Relaxed structures from a DFT study of interstitial He at the I2 stacking fault on (0001) in Hf (P63/mmc)

They can include metastable forms and reference structures, such as a clean host or a free molecule. Learned potentials proposed many of the starting structures, and made any amorphous part.

A guest at one site (HeHf120), relaxed in r2SCAN:
121
Lattice="9.5955 -5.54 0 0 11.08 0 -1.5993 -0.9233 25.3368" pbc="T T T"
Hf 6.399 -3.693 2.47
Hf 1.599 -0.922 2.473
Hf 4.798 -0.923 2.471
Hf 7.998 -0.924 2.469
Hf 0.002 1.845 2.473
Hf 3.198 1.846 2.472
Hf 6.397 1.846 2.47
Hf 1.6 4.616 2.471
Hf 4.798 4.616 2.47
Hf 7.999 4.618 2.47
Hf 0.001 7.388 2.47
Hf 3.199 7.388 2.469
Hf 4.799 -2.777 4.98
Hf 7.995 -2.77 4.985
Hf -0.002 -0.002 4.986
Hf 3.198 -0.001 4.986
Hf 6.403 0 4.979
Hf 1.598 2.77 4.986
Hf 4.797 2.769 4.985
Hf 7.993 2.763 4.98
Hf -0.005 5.544 4.98
Hf 3.202 5.545 4.979
Hf 6.39 5.54 4.98
Hf 1.598 8.308 4.985
Hf 6.408 -3.704 7.521
Hf 1.599 -0.928 7.528
Hf 4.83 -0.942 7.506
Hf 8.01 -0.927 7.521
Hf -0.004 1.848 7.528
Hf 3.204 1.849 7.527
Hf 6.388 1.836 7.521
Hf 4.785 4.613 7.521
Hf 7.966 4.599 7.505
Hf 1.6 4.653 7.506
Hf -0.003 7.4 7.521
Hf 3.202 7.4 7.521
Hf -0.167 -0.097 9.993
Hf 3.362 -0.096 9.993
Hf 1.598 2.959 9.993
Hf 4.818 -2.767 10.064
Hf 8.004 -2.777 10.065
Hf 6.402 -0.021 10.064
Hf 4.787 2.763 10.065
Hf 7.974 2.773 10.065
Hf 6.389 5.519 10.065
Hf 0.013 5.555 10.064
Hf 3.183 5.554 10.064
Hf 1.597 8.319 10.065
He 1.597 0.922 10.72
Hf 8.002 -4.623 12.64
Hf 3.203 -1.84 12.641
Hf 6.396 -1.846 12.645
Hf 4.793 0.917 12.64
Hf 0.009 3.693 12.641
Hf 3.191 3.692 12.64
Hf 6.4 3.695 12.645
Hf 1.6 6.462 12.645
Hf -0.002 9.241 12.64
Hf 7.997 0.923 12.663
Hf 4.798 6.463 12.663
Hf 1.601 0.924 12.864
Hf 6.393 -3.698 15.19
Hf 1.598 -0.955 15.209
Hf 4.789 -0.92 15.183
Hf 7.997 -0.921 15.19
Hf 6.398 1.843 15.191
Hf -0.028 1.861 15.209
Hf 3.225 1.861 15.208
Hf 1.598 4.607 15.183
Hf 4.796 4.619 15.191
Hf 8.002 4.62 15.183
Hf -0.005 7.385 15.19
Hf 3.201 7.385 15.19
Hf 7.992 -4.62 17.73
Hf 3.204 -1.85 17.73
Hf 6.399 -1.847 17.72
Hf 4.804 0.921 17.73
Hf 7.997 0.923 17.732
Hf 0 3.699 17.73
Hf 3.2 3.699 17.73
Hf 6.397 3.693 17.72
Hf 1.6 6.465 17.72
Hf 4.798 6.463 17.732
Hf -0.004 9.23 17.73
Hf 1.6 0.924 17.754
Hf 6.394 -3.692 20.241
Hf 1.598 -0.924 20.242
Hf 4.798 -0.925 20.239
Hf 7.992 -0.924 20.242
Hf -0.001 1.846 20.242
Hf 3.198 1.846 20.242
Hf 6.397 1.848 20.242
Hf 1.598 4.617 20.239
Hf 4.8 4.616 20.242
Hf 7.994 4.615 20.24
Hf 0 7.382 20.241
Hf 3.196 7.383 20.242
Hf 7.996 -4.617 22.766
Hf 3.2 -1.847 22.766
Hf 6.398 -1.846 22.767
Hf 1.6 0.923 22.774
Hf 4.799 0.923 22.767
Hf 7.997 0.923 22.767
Hf 0 3.694 22.766
Hf 3.199 3.694 22.767
Hf 6.398 3.693 22.767
Hf 1.6 6.463 22.767
Hf 4.798 6.463 22.767
Hf 0 9.233 22.766
Hf 6.396 -3.695 25.281
Hf 1.599 -0.926 25.282
Hf 4.796 -0.924 25.281
Hf 7.996 -0.924 25.282
Hf -0.002 1.847 25.282
Hf 3.199 1.846 25.282
Hf 6.396 1.846 25.281
Hf 1.598 4.615 25.281
Hf 4.797 4.616 25.281
Hf 7.996 4.616 25.281
Hf -0.001 7.386 25.281
Hf 3.198 7.386 25.282

A guest at one site (HeHf120), relaxed in r2SCAN:
121
Lattice="9.5955 -5.54 0 0 11.08 0 -1.5993 -0.9233 25.3368" pbc="T T T"
Hf 3.199 1.847 2.429
Hf 6.398 -3.693 2.465
Hf 1.595 -0.926 2.464
Hf 4.804 -0.926 2.464
Hf 7.999 -0.924 2.475
Hf -0.004 1.844 2.464
Hf 6.403 1.843 2.464
Hf 1.6 4.623 2.464
Hf 4.798 4.623 2.464
Hf 7.995 4.616 2.475
Hf 0.001 7.387 2.465
Hf 3.2 7.389 2.475
Hf 4.799 -2.777 4.991
Hf 7.989 -2.77 4.99
Hf 0.004 0.002 4.999
Hf 3.198 -0.025 4.97
Hf 6.391 0.002 4.999
Hf 1.577 2.782 4.97
Hf 4.818 2.781 4.971
Hf 8.002 2.77 4.99
Hf -0.005 5.544 4.991
Hf 3.198 5.534 4.999
Hf 6.4 5.545 4.99
Hf 1.596 8.303 4.99
Hf 3.198 1.846 7.325
Hf 6.398 -3.693 7.514
Hf 1.619 -0.927 7.522
Hf 4.78 -0.926 7.522
Hf 7.988 -0.918 7.529
Hf 0.007 1.865 7.522
Hf 6.392 1.864 7.522
Hf 1.588 4.603 7.522
Hf 4.81 4.603 7.522
Hf 8.006 4.622 7.529
Hf 0.001 7.387 7.514
Hf 3.199 7.376 7.529
He 3.199 1.847 9.474
Hf 4.783 -2.786 10.084
Hf 7.99 -2.751 10.084
Hf 0.014 0.008 10.086
Hf 6.382 0.008 10.087
Hf 8.001 2.789 10.084
Hf -0.021 5.535 10.084
Hf 3.198 5.522 10.087
Hf 6.416 5.534 10.084
Hf 1.613 8.295 10.084
Hf 3.198 -0.192 10.156
Hf 1.433 2.865 10.156
Hf 4.962 2.865 10.157
Hf 8.015 -4.603 12.646
Hf 6.377 -1.838 12.646
Hf 7.978 0.937 12.646
Hf 1.597 6.441 12.646
Hf 4.801 6.44 12.646
Hf 0.022 9.242 12.646
Hf 3.2 -1.87 12.665
Hf 1.6 0.923 12.654
Hf 4.797 0.924 12.655
Hf -0.019 3.705 12.665
Hf 3.199 3.692 12.655
Hf 6.417 3.705 12.665
Hf 6.396 -3.694 15.191
Hf 1.598 -0.926 15.201
Hf 4.797 -0.926 15.202
Hf 7.985 -0.918 15.199
Hf -0.003 1.847 15.201
Hf 3.197 1.846 15.196
Hf 6.397 1.847 15.202
Hf 1.597 4.617 15.202
Hf 4.799 4.616 15.202
Hf 8.005 4.621 15.199
Hf -0.001 7.386 15.191
Hf 3.198 7.374 15.199
Hf 7.996 -4.617 17.725
Hf 3.199 -1.848 17.726
Hf 6.398 -1.848 17.726
Hf 1.6 0.923 17.726
Hf 4.799 0.923 17.726
Hf 7.998 0.923 17.725
Hf 0 3.694 17.726
Hf 3.199 3.694 17.726
Hf 6.399 3.694 17.726
Hf 1.599 6.465 17.726
Hf 4.799 6.464 17.725
Hf 0 9.232 17.725
Hf 6.396 -3.695 20.242
Hf 1.598 -0.926 20.242
Hf 4.796 -0.924 20.243
Hf 7.995 -0.924 20.243
Hf -0.003 1.846 20.242
Hf 3.198 1.846 20.242
Hf 6.396 1.846 20.242
Hf 1.598 4.615 20.243
Hf 4.797 4.616 20.242
Hf 7.996 4.616 20.244
Hf -0.002 7.386 20.242
Hf 3.198 7.385 20.243
Hf 7.996 -4.617 22.764
Hf 3.2 -1.847 22.765
Hf 6.398 -1.847 22.764
Hf 1.6 0.923 22.757
Hf 4.799 0.923 22.765
Hf 7.997 0.923 22.764
Hf 0.001 3.694 22.765
Hf 3.199 3.695 22.765
Hf 6.398 3.693 22.765
Hf 1.6 6.464 22.764
Hf 4.799 6.463 22.764
Hf 0 9.233 22.764
Hf 6.395 -3.692 25.281
Hf 1.599 -0.925 25.281
Hf 4.798 -0.925 25.284
Hf 7.993 -0.924 25.281
Hf -0.002 1.847 25.281
Hf 3.199 1.847 25.282
Hf 6.398 1.848 25.281
Hf 1.598 4.617 25.284
Hf 4.8 4.616 25.281
Hf 7.995 4.616 25.284
Hf 0 7.384 25.281
Hf 3.197 7.384 25.281

A guest at one site (HeHf120), relaxed in r2SCAN:
121
Lattice="9.5955 -5.54 0 0 11.08 0 -1.5993 -0.9233 25.3368" pbc="T T T"
Hf 6.398 -3.694 2.468
Hf 1.6 -0.925 2.467
Hf 4.801 -0.925 2.467
Hf 7.998 -0.923 2.466
Hf 0 1.847 2.467
Hf 3.2 1.847 2.465
Hf 6.399 1.846 2.468
Hf 1.6 4.619 2.467
Hf 4.799 4.618 2.468
Hf 7.995 4.615 2.465
Hf 0 7.387 2.468
Hf 3.2 7.387 2.466
Hf 4.796 -2.774 4.983
Hf 7.99 -2.768 4.983
Hf -0.005 -0.003 4.976
Hf 3.2 -0.002 4.977
Hf 6.398 0 4.983
Hf 1.599 2.771 4.977
Hf 4.801 2.771 4.983
Hf 7.996 2.768 4.983
Hf -0.004 5.539 4.983
Hf 3.199 5.54 4.983
Hf 6.395 5.54 4.983
Hf 1.599 8.302 4.983
Hf 6.4 -3.7 7.517
Hf 1.599 -0.929 7.492
Hf 4.814 -0.933 7.503
Hf 8.004 -0.923 7.518
Hf -0.004 1.848 7.492
Hf 3.205 1.85 7.493
Hf 6.396 1.84 7.517
Hf 1.6 4.634 7.503
Hf 4.792 4.618 7.517
Hf 7.982 4.608 7.503
Hf -0.003 7.391 7.517
Hf 3.203 7.391 7.518
Hf -0.015 -0.009 10.01
Hf 3.212 -0.008 10.008
Hf 1.599 2.785 10.008
Hf 4.808 -2.776 10.063
Hf 8.003 -2.776 10.066
Hf 6.406 -0.008 10.062
Hf 4.79 2.765 10.065
Hf 7.985 2.765 10.062
Hf 6.387 5.532 10.062
Hf 0.001 5.55 10.063
Hf 3.197 5.551 10.062
Hf 1.598 8.318 10.066
Hf 1.599 0.923 12.372
Hf 7.998 -4.613 12.615
Hf 3.195 -1.848 12.614
Hf 6.39 -1.842 12.645
Hf 4.797 0.927 12.614
Hf 7.997 0.923 12.617
Hf -0.003 3.69 12.614
Hf 3.202 3.69 12.614
Hf 6.406 3.698 12.646
Hf 1.6 6.454 12.645
Hf 4.799 6.463 12.617
Hf 0.005 9.232 12.615
He 1.598 0.922 14.354
Hf 6.389 -3.71 15.186
Hf 4.768 -0.907 15.193
Hf 8.005 -0.911 15.186
Hf 6.403 1.83 15.185
Hf 1.599 4.581 15.193
Hf 4.787 4.629 15.185
Hf 8.024 4.632 15.194
Hf -0.018 7.387 15.186
Hf 3.215 7.387 15.186
Hf 1.597 -1.076 15.285
Hf -0.133 1.92 15.285
Hf 3.33 1.922 15.285
Hf 7.971 -4.623 17.745
Hf 3.218 -1.865 17.745
Hf 6.402 -1.849 17.7
Hf 1.6 0.923 17.679
Hf 4.824 0.916 17.745
Hf 7.997 0.923 17.738
Hf -0.006 3.718 17.745
Hf 3.207 3.718 17.745
Hf 6.393 3.69 17.7
Hf 1.6 6.468 17.7
Hf 4.799 6.463 17.738
Hf -0.017 9.214 17.745
Hf 6.392 -3.681 20.248
Hf 4.809 -0.932 20.249
Hf 7.981 -0.929 20.248
Hf 6.4 1.859 20.248
Hf 1.598 4.63 20.249
Hf 4.81 4.612 20.248
Hf 7.983 4.608 20.249
Hf 0.009 7.375 20.248
Hf 3.187 7.375 20.248
Hf 1.598 -0.915 20.254
Hf 0.008 1.84 20.254
Hf 3.189 1.84 20.253
Hf 7.997 -4.617 22.763
Hf 3.199 -1.847 22.763
Hf 6.399 -1.847 22.772
Hf 1.6 0.923 22.766
Hf 4.798 0.923 22.763
Hf 7.997 0.923 22.767
Hf 0.001 3.692 22.763
Hf 3.199 3.692 22.763
Hf 6.397 3.692 22.772
Hf 1.6 6.464 22.772
Hf 4.798 6.463 22.767
Hf 0.001 9.233 22.763
Hf 6.396 -3.698 25.283
Hf 1.599 -0.928 25.284
Hf 4.794 -0.923 25.283
Hf 7.998 -0.923 25.283
Hf -0.003 1.847 25.284
Hf 3.201 1.847 25.285
Hf 6.396 1.841 25.283
Hf 1.599 4.612 25.283
Hf 4.793 4.617 25.283
Hf 7.998 4.617 25.281
Hf -0.004 7.387 25.283
Hf 3.201 7.387 25.283

A guest at one site (HeHf120), relaxed in r2SCAN:
121
Lattice="9.5955 -5.54 0 0 11.08 0 -1.5993 -0.9233 25.3368" pbc="T T T"
Hf 6.394 -3.696 2.466
Hf 1.6 -0.923 2.466
Hf 4.807 -0.927 2.467
Hf 7.998 -0.917 2.466
Hf 0.001 1.848 2.466
Hf 3.2 1.848 2.466
Hf 6.403 1.844 2.466
Hf 1.601 4.627 2.467
Hf 4.798 4.623 2.466
Hf 7.99 4.613 2.467
Hf -0.004 7.386 2.466
Hf 3.205 7.385 2.466
Hf 4.789 -2.768 4.993
Hf 7.969 -2.755 4.973
Hf -0.015 -0.008 4.971
Hf 3.212 -0.008 4.971
Hf 6.39 0.006 4.993
Hf 1.599 2.786 4.971
Hf 4.823 2.785 4.972
Hf 8.003 2.772 4.993
Hf -0.003 5.532 4.993
Hf 3.2 5.532 4.993
Hf 6.402 5.546 4.993
Hf 1.599 8.279 4.973
Hf 6.393 -3.672 7.528
Hf 1.6 -1.083 7.494
Hf 4.783 -0.913 7.536
Hf 7.976 -0.928 7.528
Hf -0.139 1.927 7.494
Hf 3.34 1.929 7.494
Hf 6.404 1.868 7.528
Hf 1.6 4.599 7.536
Hf 4.819 4.612 7.528
Hf 8.013 4.627 7.536
Hf 0.016 7.373 7.528
Hf 3.184 7.372 7.528
He 1.601 0.925 7.706
Hf 4.799 -2.766 10.082
Hf 8.009 -2.778 10.093
Hf 6.393 -0.004 10.082
Hf 4.783 2.762 10.092
Hf 7.993 2.774 10.083
Hf 0.004 5.54 10.082
Hf 3.193 5.539 10.082
Hf 6.399 5.536 10.083
Hf 1.598 8.326 10.093
Hf -0.046 -0.026 10.15
Hf 3.242 -0.026 10.15
Hf 1.599 2.821 10.15
Hf 6.382 -1.837 12.645
Hf 1.6 0.924 12.642
Hf 6.414 3.703 12.646
Hf 1.599 6.446 12.645
Hf 7.995 -4.615 12.659
Hf 3.199 -1.848 12.659
Hf 4.8 0.925 12.658
Hf 7.997 0.924 12.656
Hf -0.001 3.695 12.659
Hf 3.201 3.695 12.658
Hf 4.798 6.464 12.656
Hf 0 9.232 12.659
Hf 6.391 -3.686 15.196
Hf 1.598 -0.924 15.202
Hf 4.799 -0.925 15.199
Hf 7.987 -0.924 15.196
Hf -0.002 1.847 15.202
Hf 3.198 1.847 15.202
Hf 6.4 1.854 15.196
Hf 1.598 4.619 15.199
Hf 4.806 4.616 15.196
Hf 7.993 4.615 15.198
Hf 0.003 7.379 15.196
Hf 3.193 7.379 15.196
Hf 7.996 -4.616 17.725
Hf 3.2 -1.847 17.725
Hf 6.399 -1.847 17.728
Hf 1.6 0.924 17.725
Hf 4.8 0.924 17.725
Hf 7.997 0.924 17.726
Hf 0 3.695 17.725
Hf 3.2 3.695 17.725
Hf 6.397 3.694 17.729
Hf 1.6 6.465 17.728
Hf 4.799 6.464 17.726
Hf 0.001 9.233 17.725
Hf 6.396 -3.694 20.242
Hf 1.598 -0.925 20.241
Hf 4.796 -0.924 20.242
Hf 7.996 -0.923 20.242
Hf -0.002 1.847 20.241
Hf 3.198 1.847 20.242
Hf 6.396 1.845 20.242
Hf 1.598 4.616 20.242
Hf 4.796 4.617 20.242
Hf 7.996 4.617 20.242
Hf -0.002 7.386 20.242
Hf 3.198 7.386 20.242
Hf 7.998 -4.617 22.765
Hf 3.199 -1.846 22.765
Hf 6.398 -1.846 22.765
Hf 1.6 0.924 22.764
Hf 4.798 0.924 22.765
Hf 7.997 0.924 22.765
Hf 0.001 3.694 22.765
Hf 3.199 3.694 22.765
Hf 6.398 3.694 22.765
Hf 1.6 6.464 22.765
Hf 4.799 6.464 22.765
Hf 0.001 9.235 22.765
Hf 6.397 -3.693 25.283
Hf 1.598 -0.923 25.279
Hf 4.797 -0.923 25.28
Hf 7.996 -0.924 25.279
Hf 0 1.846 25.279
Hf 3.198 1.846 25.283
Hf 6.397 1.847 25.279
Hf 1.598 4.616 25.28
Hf 4.798 4.617 25.279
Hf 7.996 4.617 25.279
Hf 0 7.387 25.283
Hf 3.197 7.387 25.279

A guest at one site (HeHf120), relaxed in r2SCAN:
121
Lattice="9.5955 -5.54 0 0 11.08 0 -1.5993 -0.9233 25.3368" pbc="T T T"
Hf 6.396 -3.696 2.485
Hf 1.601 -0.924 2.487
Hf 4.809 -0.928 2.489
Hf 8 -0.918 2.485
Hf 0 1.849 2.487
Hf 3.202 1.849 2.486
Hf 6.401 1.844 2.486
Hf 1.6 4.629 2.489
Hf 4.797 4.622 2.486
Hf 7.988 4.612 2.488
Hf -0.003 7.388 2.485
Hf 3.205 7.388 2.485
Hf 4.797 -2.77 5.003
Hf 7.995 -2.769 4.999
Hf -0.001 0 5.007
Hf 3.197 0 5.007
Hf 6.396 0 5.002
Hf 1.599 2.77 5.007
Hf 4.798 2.77 5
Hf 7.996 2.77 5.002
Hf -0.001 5.54 5.003
Hf 3.198 5.54 5.002
Hf 6.396 5.54 5.002
Hf 1.599 8.309 4.999
Hf 6.399 -3.692 7.533
Hf 1.601 -0.921 7.532
Hf 4.799 -0.922 7.533
Hf 7.997 -0.923 7.533
Hf 0.002 1.847 7.532
Hf 3.199 1.847 7.532
Hf 6.399 1.848 7.533
Hf 1.601 4.618 7.533
Hf 4.799 4.618 7.533
Hf 7.997 4.617 7.532
Hf 0.001 7.388 7.533
Hf 3.199 7.388 7.533
Hf 4.798 -2.77 10.072
Hf 7.995 -2.769 10.072
Hf 0 0 10.072
Hf 3.198 0 10.073
Hf 6.397 0 10.072
Hf 1.599 2.771 10.073
Hf 4.797 2.77 10.072
Hf 7.995 2.77 10.072
Hf 0 5.541 10.072
Hf 3.198 5.54 10.072
Hf 6.396 5.54 10.072
Hf 1.599 8.309 10.072
Hf 7.998 -4.616 12.635
Hf 3.2 -1.846 12.634
Hf 6.398 -1.847 12.635
Hf 1.6 0.924 12.635
Hf 4.797 0.925 12.635
Hf 7.998 0.925 12.635
Hf 0.001 3.695 12.634
Hf 3.199 3.693 12.635
Hf 6.397 3.694 12.635
Hf 1.599 6.465 12.635
Hf 4.8 6.465 12.635
Hf 0.001 9.235 12.635
Hf 6.395 -3.693 15.177
Hf 1.599 -0.923 15.168
Hf 4.797 -0.922 15.174
Hf 7.996 -0.924 15.174
Hf -0.001 1.847 15.168
Hf 3.2 1.848 15.177
Hf 6.397 1.846 15.174
Hf 1.599 4.616 15.174
Hf 4.797 4.618 15.174
Hf 7.996 4.617 15.168
Hf -0.001 7.385 15.177
Hf 3.198 7.387 15.174
Hf 7.995 -4.614 17.706
Hf 3.21 -1.851 17.704
Hf 6.401 -1.842 17.708
Hf 1.603 0.926 17.705
Hf 4.801 0.921 17.708
Hf 7.993 0.924 17.708
Hf 0.001 3.706 17.704
Hf 3.198 3.698 17.708
Hf 6.388 3.689 17.704
Hf 1.605 6.465 17.708
Hf 4.797 6.461 17.708
Hf 0.001 9.232 17.706
Hf 6.379 -3.683 20.217
Hf 1.613 -0.931 20.188
Hf 4.794 -0.92 20.231
Hf 7.994 -0.927 20.232
Hf 6.4 1.848 20.231
Hf -0.001 1.863 20.188
Hf 3.215 1.857 20.217
Hf 1.6 4.613 20.231
Hf 4.8 4.619 20.231
Hf 7.981 4.608 20.188
Hf 0 7.366 20.217
Hf 3.194 7.388 20.232
Hf 7.867 -4.54 22.767
Hf 3.188 -1.838 22.764
Hf 6.377 -1.842 22.765
He 0.002 0.001 22.751
Hf 4.813 0.941 22.765
Hf 8.005 0.905 22.765
Hf 1.733 1.001 22.767
Hf 0.001 3.681 22.764
Hf 3.221 3.699 22.765
Hf 6.41 3.701 22.764
Hf 1.593 6.444 22.765
Hf 4.786 6.48 22.765
Hf 0.001 9.084 22.767
Hf 6.377 -3.682 25.305
Hf 1.612 -0.931 25.33
Hf 4.794 -0.919 25.288
Hf 7.994 -0.928 25.288
Hf 6.402 1.848 25.289
Hf 0 1.863 25.33
Hf 3.218 1.858 25.305
Hf 1.6 4.612 25.288
Hf 4.801 4.621 25.289
Hf 7.982 4.609 25.33
Hf -0.001 7.364 25.305
Hf 3.193 7.388 25.288

A guest at one site (HeHf120), relaxed in r2SCAN:
121
Lattice="9.5955 -5.54 0 0 11.08 0 -1.5993 -0.9233 25.3368" pbc="T T T"
Hf 3.197 -0.034 -0.002
Hf 1.568 2.786 -0.002
Hf 4.827 2.787 -0.001
Hf 6.398 -3.693 2.494
Hf 1.591 -0.929 2.495
Hf 4.807 -0.929 2.495
Hf 8 -0.925 2.484
Hf -0.009 1.843 2.495
Hf 3.2 1.848 2.522
Hf 6.408 1.843 2.495
Hf 1.599 4.628 2.495
Hf 4.8 4.628 2.495
Hf 7.993 4.615 2.485
Hf 0.001 7.388 2.494
Hf 3.199 7.391 2.484
Hf 4.796 -2.773 5.005
Hf 7.993 -2.769 5.005
Hf -0.002 -0.001 5.003
Hf 3.197 -0.002 5.006
Hf 6.397 -0.001 5.003
Hf 1.597 2.77 5.006
Hf 4.798 2.77 5.006
Hf 7.998 2.771 5.005
Hf -0.004 5.541 5.005
Hf 3.197 5.541 5.003
Hf 6.398 5.541 5.005
Hf 1.598 8.307 5.005
Hf 6.398 -3.692 7.536
Hf 1.599 -0.923 7.535
Hf 4.798 -0.923 7.534
Hf 7.997 -0.923 7.535
Hf 0 1.847 7.535
Hf 3.199 1.847 7.54
Hf 6.398 1.848 7.534
Hf 1.6 4.617 7.534
Hf 4.799 4.618 7.534
Hf 7.997 4.617 7.535
Hf 0.001 7.387 7.536
Hf 3.199 7.387 7.535
Hf 4.795 -2.771 10.071
Hf 7.997 -2.771 10.072
Hf -0.003 -0.002 10.071
Hf 3.199 -0.002 10.073
Hf 6.397 0.002 10.07
Hf 1.598 2.772 10.073
Hf 4.796 2.769 10.073
Hf 7.996 2.769 10.071
Hf -0.003 5.539 10.071
Hf 3.2 5.539 10.07
Hf 6.396 5.541 10.071
Hf 1.599 8.311 10.072
Hf 7.999 -4.615 12.637
Hf 3.198 -1.844 12.637
Hf 6.399 -1.846 12.63
Hf 1.6 0.924 12.641
Hf 4.797 0.925 12.637
Hf 7.998 0.924 12.635
Hf 0.002 3.692 12.637
Hf 3.2 3.692 12.637
Hf 6.398 3.694 12.63
Hf 1.6 6.465 12.63
Hf 4.799 6.464 12.635
Hf 0.002 9.235 12.637
Hf 6.392 -3.678 15.17
Hf 1.598 -0.914 15.165
Hf 4.811 -0.931 15.167
Hf 7.98 -0.928 15.17
Hf 0.008 1.841 15.165
Hf 3.19 1.842 15.165
Hf 6.401 1.862 15.169
Hf 1.599 4.632 15.167
Hf 4.812 4.613 15.169
Hf 7.981 4.608 15.167
Hf 0.01 7.375 15.17
Hf 3.186 7.375 15.17
Hf 7.972 -4.623 17.686
Hf 3.217 -1.864 17.686
Hf 6.401 -1.848 17.734
Hf 4.824 0.918 17.686
Hf 7.997 0.924 17.699
Hf -0.006 3.718 17.686
Hf 3.207 3.72 17.686
Hf 6.394 3.692 17.733
Hf 1.6 6.467 17.734
Hf 4.799 6.464 17.699
Hf -0.017 9.215 17.686
Hf 1.599 0.923 17.756
Hf 1.596 -1.075 20.142
Hf -0.134 1.92 20.142
Hf 3.329 1.922 20.14
Hf 6.382 -3.704 20.235
Hf 4.767 -0.906 20.221
Hf 7.996 -0.907 20.235
Hf 6.409 1.836 20.235
Hf 1.598 4.581 20.221
Hf 4.795 4.633 20.235
Hf 8.023 4.633 20.22
Hf -0.017 7.379 20.235
Hf 3.212 7.379 20.235
He 1.598 0.923 21.046
Hf 8.001 -4.602 22.783
Hf 3.185 -1.85 22.784
Hf 6.384 -1.838 22.759
Hf 4.795 0.939 22.783
Hf 7.997 0.924 22.781
Hf -0.01 3.683 22.784
Hf 3.21 3.684 22.783
Hf 6.412 3.702 22.76
Hf 1.6 6.448 22.759
Hf 4.798 6.464 22.781
Hf 0.014 9.23 22.783
Hf 1.601 0.925 23.016
Hf 6.386 -3.687 25.295
Hf 4.793 -0.921 25.29
Hf 7.984 -0.919 25.296
Hf 6.406 1.853 25.296
Hf 1.599 4.612 25.29
Hf 4.808 4.621 25.296
Hf 7.998 4.618 25.291
Hf 0 7.374 25.295
Hf 3.196 7.374 25.296
